Relaxed crystal structures

Li7Au3Bi6 (I-43d), relaxed in r2SCAN:
{"group": "I-43d", "cell": {"a": 14.15}, "sites": [["Li", "16c", 0.9989, 0.9989, 0.9989], ["Li", "24d", 0.0001, 0, 0.25], ["Au", "24d", 0.219, 0, 0.25], ["Li", "16c", 0.1308, 0.1308, 0.1308], ["Bi", "48e", 0.3721, 0.1195, 0.1278]]}

Yb3Zn3Bi4 (I-43d), relaxed in r2SCAN:
{"group": "I-43d", "cell": {"a": 10.104}, "sites": [["Yb", "12a", 0.375, 0, 0.25], ["Zn", "12b", 0.875, 0, 0.25], ["Bi", "16c", 0.0806, 0.0806, 0.0806]]}
